Relaxed point defects in Ba2GePdO6 (Fm-3m)

Each is one defect in a periodic cell, named by the atoms that it adds and removes. Nearby atoms may have rearranged, and its site needn't be the most stable one. Unless it was free, the lattice is the bulk crystal's, which may come from another functional.

One O vacancy (Ba12Ge6O35Pd6), relaxed in r2SCAN+rVV10:
59
Lattice="7.9368 3.9684 -3.9684 3.9684 -7.9368 -3.9684 -7.9368 3.9684 -3.9684" pbc="T T T"
O 4.082 0.003 -10.065
Ba 1.974 2.002 -9.901
O 1.906 -0.015 -7.97
O 2.04 3.967 -7.95
O 3.974 -2.022 -7.943
O -0.051 -1.928 -7.933
O 7.935 -1.92 -7.938
O -1.898 0.002 -7.912
Ge 0.003 -0.017 -7.941
Pd 3.983 -0.002 -7.944
O 6.008 0.013 -7.936
O -0.004 1.934 -7.935
O 3.968 2.069 -7.935
Pd 0.014 3.975 -7.935
O 0.113 6.097 -7.939
O 3.989 -3.978 -5.986
Ba 1.999 -1.998 -5.96
O 0.022 0.001 -6
O 7.937 -0.002 -6.037
Ba 1.989 1.966 -5.969
Ba 5.943 1.964 -5.97
O -4.019 3.964 -6.009
O 3.966 3.97 -6.017
O -0.049 -3.974 -5.884
O 7.931 -3.968 -5.888
Ba 5.958 -1.968 -5.934
Ba -1.97 -1.941 -5.903
O -3.949 -0.006 -5.868
O 3.965 -0.002 -5.902
Ba -1.969 1.992 -5.939
O 0.006 3.975 -5.915
Ba -1.993 5.919 -5.919
Ba 1.991 5.926 -5.926
O 4.091 -6.1 -3.965
Ge 0.003 -3.97 -3.973
O 1.936 -4.005 -3.978
Pd 3.995 -3.979 -3.966
O 0.019 -2.069 -3.962
O 3.99 -1.937 -3.969
Ge -3.965 0.004 -3.967
Pd 0.026 -0.002 -3.958
O 2.071 -0.025 -3.971
Ge 3.972 0.004 -3.951
O 5.874 0.033 -3.953
O -4.017 1.915 -3.962
O 3.962 1.919 -3.969
O 0.021 2.018 -3.959
Pd -3.975 3.961 -3.961
O -1.768 3.966 -3.966
Ge 0.051 3.966 -3.966
O 1.913 3.971 -3.971
Pd 3.93 3.971 -3.971
O 5.925 3.969 -3.969
Ge 7.7 3.967 -3.967
O -2.032 0.009 -3.932
Ba 1.998 -2.033 -2.028
Ba -1.987 2.013 -2.013
Ba 1.997 2.008 -2.008
O 0.123 -0.003 -1.837
